Relaxed structures: amorphous Al62Lu38 oxide

A learned potential made each cell by melting and quenching, and DFT then relaxed it at 0 K.

A cell of the glass, with its volume free (Al25Lu15O60), relaxed in r2SCAN+rVV10:
100
Lattice="10.6949 0 0 0 10.6949 0 0 0 10.6949" pbc="T T T"
O 10.52 4.319 0.018
Al 7.277 8.885 0.149
Al 9.163 2.975 0.199
O 2.589 3.91 0.16
Al 1.325 8.281 0.345
O 7.978 1.584 0.425
Al 3.866 2.599 0.538
O 1.228 10.16 0.483
O 10.521 1.824 0.688
Lu 9.585 6.343 0.748
O 1.635 6.477 0.661
O 4.84 0.97 0.804
O 5.264 3.743 0.848
Al 3.191 5.6 0.83
O 7.621 7.365 1.032
Al 6.604 0.747 1.167
Lu 9.836 10.281 1.33
O 8.123 4.12 1.525
O 10.626 8.211 1.67
O 2.717 8.493 1.682
Lu 1.039 3.533 1.832
O 4.657 6.356 1.834
O 7.548 10.002 1.785
Lu 3.182 10.605 1.77
O 2.935 2.197 2.036
Al 6.492 3.464 2.07
O 2.508 5.035 2.525
Al 4.14 7.881 2.517
O 6.448 1.807 2.573
O 10.459 5.171 2.627
O 5.152 9.26 2.594
Lu 1.244 6.972 2.954
Al 8.994 4.32 3.176
Al 6.741 9.634 3.314
O 0.891 2.123 3.517
O 9.822 10.45 3.603
O 6.031 4.138 3.672
Al 2.581 1.977 3.782
O 9.002 2.712 3.801
Lu 4.146 5.222 3.801
O 3.234 0.366 3.892
O 3.347 7.439 4.025
Al 10.116 1.443 4.17
O 7.765 8.581 4.318
O 8.462 5.426 4.366
O 10.585 7.615 4.497
O 6.205 0.031 4.557
Lu 5.633 2.082 4.586
Al 9.511 9 4.674
O 3.364 3.21 4.758
O 5.564 6.775 5.18
Lu 4.378 10.164 5.533
Lu 6.946 5.033 5.705
O 3.054 5.621 5.676
Al 6.872 7.924 5.707
Lu 10.083 5.913 5.795
O 10.472 1.262 5.864
Al 3.821 7.159 5.88
O 0.768 4.153 6.094
Al 2.531 4.074 6.227
O 6.342 3.07 6.317
O 4.385 1.306 6.372
O 3.058 8.683 6.426
O 9.474 9.38 6.432
O 7.938 6.926 6.641
O 5.987 9.01 6.758
O 8.699 4.506 6.999
Al 10.506 10.638 7.011
Lu 10.105 2.885 7.254
Al 5.065 2.546 7.427
O 10.688 7.061 7.428
O 3.785 3.813 7.553
O 4.443 6.906 7.616
O 1.386 10.447 7.792
Al 2.635 9.273 8.028
Al 5.309 8.337 8.249
O 9.802 0.863 8.337
Al 4.239 5.343 8.45
Lu 8.909 7.827 8.425
Al 7.844 4.57 8.554
O 6.089 4.837 8.56
O 1.987 5.46 8.61
O 0.968 2.89 8.65
O 4.228 9.734 8.705
O 5.751 1.643 8.76
Al 1.08 6.928 8.759
Lu 7.814 0.86 9.139
O 8.547 3.072 9.181
O 2.13 8.228 9.309
O 6.48 7.897 9.463
Lu 1.071 0.999 9.613
Al 1.314 4.241 9.648
O 8.348 5.88 9.595
Al 4.766 0.472 9.674
O 3.191 1.416 9.916
O 10.535 7.498 9.908
O 8.748 9.559 10.028
O 4.196 5.909 10.095
O 6.32 10.334 10.29
Lu 6.258 5.973 10.683

A cell of the glass, with its volume free (Al25Lu15O60), relaxed in r2SCAN+rVV10:
100
Lattice="10.8067 0 0 0 10.8067 0 0 0 10.8067" pbc="T T T"
O 3.866 1.619 0.097
Al 3.775 10.626 0.115
Al 4.537 5.688 0.201
O 0.07 6.52 0.245
O 1.882 3.386 0.375
O 10.045 3.578 0.564
Al 1.102 8.217 0.574
Lu 9.073 5.438 0.691
O 2.396 9.708 0.713
O 4.598 4.153 1.099
Al 9.253 9.436 1.074
O 7.24 1.948 1.245
Al 3.335 2.873 1.289
O 4.959 10.025 1.268
Lu 1.39 5.234 1.403
O 5.028 6.796 1.452
Lu 0.836 0.285 1.724
O 9.3 0.279 1.682
O 0.041 9.018 1.843
Lu 6.931 10.707 1.807
O 1.972 7.328 1.973
O 8.019 8.652 2.036
Lu 9.194 2.388 2.284
Lu 3.873 8.421 2.308
O 8.029 5.779 2.406
O 2.645 1.707 2.56
Lu 5.863 5.26 2.881
O 2.615 4.381 2.956
O 10.636 4.396 3.042
Al 8.105 7.379 3.202
O 0.006 1.454 3.359
O 2.22 9.86 3.437
Lu 0.766 8.309 3.79
Al 2.858 0.571 3.939
O 6.968 10.791 4.009
O 8.225 2.309 4.117
Lu 1.228 3.002 4.07
O 6.713 6.982 4.1
O 4.211 6.374 4.152
O 9.532 7.536 4.271
O 4.782 8.896 4.301
O 5.721 3.768 4.418
Al 2.771 5.472 4.352
O 4.431 0.852 4.57
O 1.314 6.412 4.654
Lu 10.119 5.421 4.866
Al 5.528 10.355 4.881
Al 5.343 7.393 4.994
Al 7.291 3.274 5.236
O 8.049 4.875 5.207
Lu 8.682 0.564 5.278
O 1.902 1.245 5.283
O 10.598 9.658 5.495
O 2.887 4.212 5.578
Lu 4.4 2.659 5.739
O 7.784 9.163 5.825
O 0.283 3.727 6.04
Al 9.339 8.428 6.128
Al 1.026 0.008 6.262
O 6.308 2.307 6.457
Al 7.622 5.91 6.519
O 8.662 2.576 6.617
O 5.971 6.828 6.601
O 9.254 6.709 6.736
O 5.294 9.993 6.687
O 2.288 9.89 6.937
O 10.662 0.931 7.231
Al 10.265 2.68 7.24
Al 6.956 9.677 7.271
Lu 1.966 4.152 7.514
O 7.815 0.33 7.554
Al 3.786 9.735 7.703
Al 7.394 2.056 7.849
O 7.38 4.801 7.818
O 3.574 2.691 7.917
O 1.504 6.16 7.975
O 9.306 8.908 8.006
Al 5.477 7.299 8.239
O 3.889 7.988 8.239
O 6.672 8.526 8.579
O 0.327 3.301 8.663
Lu 10.51 7.175 8.86
Al 2.569 7.065 9.036
O 4.101 10.749 9.124
Lu 9.619 0.154 9.154
Al 4.377 1.775 9.178
O 6.088 2.192 9.197
O 8.581 2.092 9.292
Al 7.142 5.398 9.371
O 5.518 6.069 9.496
O 1.455 8.227 9.62
Al 8.176 8.541 9.575
O 8.326 6.714 9.755
O 9.901 8.821 10.347
Al 0.425 2.772 10.353
O 2.957 5.986 10.359
O 0.348 1.027 10.506
Al 7.308 2.577 10.455
O 7.854 10.012 10.537
O 7.379 4.329 10.678

A cell of the glass, with its volume free (Al25Lu15O60), relaxed in r2SCAN+rVV10:
100
Lattice="10.5658 0 0 0 10.5658 0 0 0 10.5658" pbc="T T T"
O 9.643 2.384 0.047
O 4.257 2.863 0.114
Al 4.34 6.765 0.127
O 7.281 0.568 0.283
Al 9.963 8.701 0.304
Al 5.528 4.333 0.396
Al 7.545 6.747 0.389
O 8.184 8.377 0.445
O 1.705 3.891 0.491
O 4.309 8.452 0.566
Al 2.015 5.545 0.947
O 5.999 6.138 0.907
Al 8.482 1.544 1.128
O 8.86 5.797 1.106
Lu 5.632 9.865 1.393
Lu 0.887 2.018 1.584
O 3.635 5.833 1.6
O 2.143 0.173 1.656
Al 4.241 2.563 1.873
O 10.334 8.267 1.916
O 9.64 0.708 2.234
O 5.352 3.91 2.198
O 0.916 5.799 2.25
Al 9.928 6.555 2.299
O 5.049 1.14 2.509
O 7.834 2.458 2.504
O 2.765 2.594 2.788
Al 4.825 5.512 2.874
O 6.86 8.999 2.873
O 0.02 3.047 3.219
Lu 8.892 9.429 3.249
Lu 3.168 0.436 3.615
O 4.243 8.987 3.611
Al 9.203 2.056 3.671
Lu 1.653 4.386 3.839
O 5.981 6.483 3.836
O 9.153 6.844 3.855
Lu 6.415 2.213 4.155
Al 5.894 8.298 4.225
O 3.729 5.276 4.292
O 8.331 0.677 4.547
O 1.194 0.76 4.683
O 1.523 7.948 4.89
Al 3.26 8.209 4.941
O 8.54 3.072 5.116
O 0.282 5.422 5.13
Al 10.448 7.191 5.141
O 9.972 9.021 5.077
O 4.598 1.305 5.243
O 5.933 4.043 5.188
Lu 8.252 5.32 5.372
Al 5.179 5.801 5.442
Al 1.021 9.719 5.535
O 6.906 8.985 5.564
O 1.88 3.36 5.673
O 4.679 7.58 5.703
O 2.871 9.757 5.738
Al 1.254 1.768 6.204
Lu 3.946 3.249 6.328
Lu 8.59 10.034 6.403
O 6.708 6.215 6.521
Al 3.887 0.336 6.6
O 9.53 6.813 6.661
Al 8.762 2.647 6.836
O 4.398 5.262 6.985
O 0.323 10.552 6.986
O 2.722 1.484 7.193
O 10.523 2.619 7.203
Lu 0.797 4.875 7.166
Lu 6.157 8.131 7.431
O 8.297 4.145 7.54
O 2.009 6.722 7.618
O 8.263 1.206 7.776
O 5.406 2.73 7.784
O 4.859 10.094 7.756
Lu 6.288 4.689 8.086
O 8.291 8.731 8.179
O 2.564 4.126 8.362
Al 3.437 5.832 8.363
Al 9.255 6.999 8.399
Lu 10.478 1.071 8.824
O 4.433 7.457 8.757
O 10.253 5.464 8.865
Al 1.675 7.718 9.034
O 7.729 6.295 9.237
Lu 5.887 1.401 9.254
O 10.542 7.87 9.449
Al 4.375 9.194 9.375
O 2.404 9.306 9.382
O 6.199 9.297 9.571
O 4.644 5.201 9.657
Al 2.67 3.128 9.791
Al 7.888 9.64 9.752
O 1.775 1.543 9.922
Lu 8.949 4.336 9.979
O 6.851 3.562 10.078
O 2.45 6.558 10.139
O 9.609 10.237 10.123
O 4.3 0.297 10.271
Al 2.592 0.071 10.55

A cell of the glass, with its volume free (Al24Lu16O60), relaxed in r2SCAN+rVV10:
100
Lattice="10.8385 0 0 0 10.8385 0 0 0 10.8385" pbc="T T T"
Al 9.139 2.458 0.08
O 2.469 2.166 0.213
O 1.424 7.761 0.204
O 4.11 6.684 0.312
Al 2.14 9.347 0.309
Lu 4.91 3.122 0.576
Al 7.004 0.117 0.74
Al 10.171 0.058 0.751
O 1.164 10.695 0.822
O 6.381 4.451 0.896
O 8.515 1.013 0.959
Al 7.999 4.933 1.052
Lu 5.349 8.124 1.308
O 7.157 9.352 1.435
O 9.011 3.535 1.459
O 2.727 4.478 1.483
O 5.786 1.149 1.586
Al 1.775 1.339 1.621
Lu 2.53 6.653 1.641
O 3.329 8.994 1.594
O 0.288 5.661 1.888
O 8.284 6.103 2.406
O 10.172 0.033 2.567
O 0.677 2.252 2.714
O 2.784 0.619 2.852
O 5.383 6.621 2.867
Al 9.965 6.351 3.002
Lu 8.688 9.428 3.129
Lu 9.092 2.084 3.196
Al 3.485 9.874 3.183
Al 6.158 1.164 3.347
Lu 1.526 4.125 3.313
O 10.605 7.966 3.256
O 5.079 9.221 3.477
Al 6.966 6.386 3.569
O 7.726 0.423 3.676
O 6.638 2.769 3.806
O 2.243 6.404 3.846
O 3.477 3.611 4.139
Lu 0.766 0.1 4.207
O 2.148 9.232 4.178
O 7.544 7.909 4.31
Al 1.198 7.772 4.38
O 4.908 0.768 4.539
Lu 4.2 5.693 4.593
O 9.794 5.95 4.702
Al 3.702 2.051 4.947
O 8.833 3.478 4.941
O 6.502 5.297 4.862
Al 5.987 8.707 4.897
O 9.717 9.679 5.097
Al 7.111 3.67 5.212
O 2.15 1.372 5.401
O 0.748 3.912 5.369
O 10.387 1.427 5.486
Al 9.98 4.542 5.701
O 5.296 7.426 5.84
O 0.65 7.606 6.026
Lu 9.239 7.731 6.04
O 6.615 9.937 5.96
Al 0.918 2.334 6.128
Al 5.522 0.57 6.351
Lu 8.982 0.192 6.535
O 4.539 2.102 6.51
O 4.352 5.233 6.616
Al 6.078 6.013 6.693
O 6.812 3.824 6.948
O 7.796 6.498 7.003
O 7.057 1.039 7.347
O 10 4.68 7.478
Al 1.326 7.331 7.602
O 4.67 10.426 7.561
O 1.219 2.689 7.845
O 8.664 9.168 7.753
Lu 4.776 3.613 7.925
O 1.794 5.719 8.048
O 2.844 8.073 7.952
O 10.691 10.766 8.129
Al 0.744 4.363 8.246
Lu 6.578 9.462 8.239
Lu 7.972 4.91 8.531
O 5.901 5.678 8.543
O 10.754 7.7 8.642
Al 3.751 9.394 8.579
Al 10.015 9.306 8.897
Al 7.011 1.652 8.995
Lu 3.969 6.428 9.072
Lu 1.293 1.019 9.302
O 8.304 2.789 9.428
O 5.062 8.516 9.434
O 5.588 2.445 9.549
O 3.563 4.243 9.697
O 2.659 10.178 9.679
O 6.946 0.078 9.82
O 0.672 4.435 10.046
O 8.682 5.713 10.456
Lu 10.682 6.431 10.518
O 9.795 9.499 10.604
O 10.618 1.6 10.655
Al 2.207 3.896 10.749

A cell of the glass, with its volume free (Al25Lu15O60), relaxed in r2SCAN+rVV10:
100
Lattice="10.6745 0 0 0 10.6745 0 0 0 10.6745" pbc="T T T"
O 6.026 3.956 0.015
Al 0.722 8.983 0.007
Al 6.535 0.646 0.241
Al 4.516 4.933 0.161
O 2.845 1.343 0.378
Lu 7.902 4.956 0.447
O 8.254 0.506 0.55
O 4.659 6.678 0.463
Lu 8.311 9.05 0.685
O 6.017 9.666 0.98
O 9.512 2.928 1.169
O 1.315 3.934 1.178
O 2.056 9.328 1.175
O 4.029 3.978 1.525
Al 2.516 0.28 1.667
O 5.951 1.534 1.687
O 9.664 5.538 1.665
O 10.331 9.339 1.687
Lu 3.986 8.227 1.795
Al 5.589 3.256 1.993
Al 10.5 4.075 2.048
Lu 9.562 0.992 2.185
O 7.927 7.475 2.247
O 6.968 4.296 2.466
O 1.199 1.071 2.575
O 3.918 10.425 2.576
Al 5.744 0.01 2.661
Al 0.955 8.557 2.749
Lu 2.536 3.153 2.82
O 2.355 7.401 2.79
Al 9.205 6.553 2.957
O 7.611 10.193 3.114
Al 7.12 8.495 3.357
O 5.393 8.502 3.471
O 0.213 3.773 3.704
O 10.533 7.411 3.737
O 4.873 3.035 3.752
O 2.901 4.763 4.129
Al 7.081 4.459 4.196
O 1.5 9.517 4.162
O 8.675 5.432 4.315
O 5.613 0.419 4.429
Al 1.072 0.54 4.385
O 10.027 1.212 4.449
Lu 2.225 6.636 4.724
O 2.653 1.327 4.771
Lu 3.803 9.801 4.839
O 7.747 8.116 4.919
O 7.193 2.845 5.017
Al 10.066 4.547 5.001
O 5.77 5.315 5.015
Al 5.53 2.012 5.131
Al 4.269 4.318 5.136
O 3.789 7.757 5.556
Lu 7.645 10.344 5.582
O 0.515 5.626 5.821
Lu 9.698 7.506 5.824
Lu 5.877 7.339 5.945
Al 10.349 1.988 6.097
O 4.489 2.937 6.261
O 0.796 0.573 6.41
O 1.205 2.956 6.428
O 9.33 3.677 6.384
Al 2.472 1.412 6.586
O 3.19 5.227 6.569
O 6.04 9.382 6.628
Al 7.662 2.461 6.716
O 6.364 1.205 6.821
O 9.065 9.296 6.848
O 3.157 10.327 6.797
Al 1.554 4.582 6.896
O 8.961 1.299 7.012
O 8.324 6.331 7.078
Al 8.464 4.73 7.749
O 0.115 7.615 7.709
O 7.048 3.708 7.766
O 5.438 6.691 7.94
Al 3.838 6.015 8.02
Al 5.961 10.396 8.147
Lu 10.309 10.588 8.141
O 3.068 1.845 8.24
Al 3.047 9.223 8.164
O 2.784 7.422 8.357
Lu 5.077 2.887 8.485
O 1.191 5.046 8.541
Lu 8.76 7.867 8.591
Al 1.158 6.805 8.843
O 4.567 9.494 8.948
O 7.223 9.391 9.081
O 3.943 4.707 9.19
O 1.721 9.956 9.199
O 0.487 1.637 9.296
O 9.147 4.588 9.344
O 5.909 1.104 9.371
Al 2.16 1.063 9.511
Lu 5.751 7.864 9.696
O 9.863 9.298 9.815
Lu 0.284 3.6 10.001
O 7.696 7.014 10.276
O 0.844 7.273 10.449

A cell of the glass, with its volume free (Al25Lu15O60), relaxed in r2SCAN+rVV10:
100
Lattice="10.7188 0 0 0 10.7188 0 0 0 10.7188" pbc="T T T"
O 7.67 1.476 0.04
Al 1.198 7.532 0.044
O 9.295 3.569 0.247
Al 5.246 6.592 0.187
Al 8.826 7.949 0.204
O 5.292 10.171 0.225
O 10.364 0.948 0.307
Al 10.052 5.115 0.381
Al 1.341 1.273 0.711
O 1.565 2.968 0.886
O 7.107 8.347 0.853
Lu 3.466 9.398 0.894
Al 9.085 2.034 1.169
O 6.341 5.717 1.198
O 4.288 7.395 1.433
Lu 6.197 0.778 1.664
O 1.614 7.644 1.795
Lu 10.328 9.78 1.811
O 2.89 4.937 1.934
O 5.858 2.891 2.037
O 0.008 5.266 2.039
O 9.218 7.791 1.974
O 8.602 0.338 2.245
Al 1.301 4.1 2.221
O 1.303 0.414 2.311
Al 6.359 4.485 2.376
Al 2.997 6.692 2.432
O 3.908 1.11 2.484
Lu 7.137 7.225 2.611
O 9.628 2.693 2.841
O 7.841 5.034 3.08
Lu 3.859 3.115 3.239
O 3.481 9.348 3.191
Al 2.728 0.178 3.386
O 6.266 10.153 3.379
O 1.676 3.145 3.643
Lu 10.396 6.937 3.624
O 5.249 4.846 3.756
Al 8.887 3.935 3.876
O 10.409 9.361 3.882
Lu 0.261 1.622 4.239
O 3.091 6.602 4.209
O 5.609 7.685 4.22
Al 4.951 9.33 4.176
Lu 8.239 9.941 4.19
O 8.422 7.637 4.451
O 9.884 5.062 4.772
Al 4.785 6.233 4.843
O 1.984 0.4 4.999
O 4.321 2.623 5.178
O 7.969 3.012 5.16
O 9.314 0.598 5.34
O 0.803 7.328 5.431
Lu 6.048 3.755 5.664
O 4.544 10.164 5.721
Al 7.414 7.322 5.829
O 6.394 5.919 5.919
Al 2.265 6.375 5.925
Lu 0.262 9.313 5.996
O 10.462 2.733 6.139
Al 10.591 4.48 6.237
O 3.943 5.473 6.234
O 7.024 9.041 6.188
Al 8.87 1.982 6.317
O 1.55 4.777 6.274
Al 3.019 0.037 6.497
Lu 3.168 3.406 6.874
O 2.031 9.41 7.065
O 4.527 7.865 7.213
Al 5.385 9.439 7.183
O 8.256 7.254 7.467
O 2.919 1.403 7.603
O 5.267 3.6 7.612
O 9.57 9.885 7.553
O 2.126 6.813 7.759
Al 8.057 9.026 7.796
O 8.171 1.898 7.914
O 10.213 5.199 7.851
Lu 5.338 5.929 8.004
Al 3.011 8.378 8.185
O 4.059 10.023 8.344
O 6.598 9.982 8.388
Al 1.232 5.453 8.476
Al 8.689 5.877 8.532
O 7.292 4.882 8.565
O 2.201 4.016 8.756
Al 3.661 0.827 9.154
Lu 6.682 2.936 9.207
Lu 9.06 0.444 9.309
O 5.766 7.56 9.539
O 8.296 9.11 9.656
O 4.633 2.152 9.845
O 4.506 5.339 9.937
O 2.591 8.254 9.949
Al 6.443 9.119 10.058
O 0.828 5.863 10.212
O 8.992 6.312 10.239
O 2.507 0.448 10.461
Lu 3.307 3.759 10.484
O 10.552 8.627 10.687
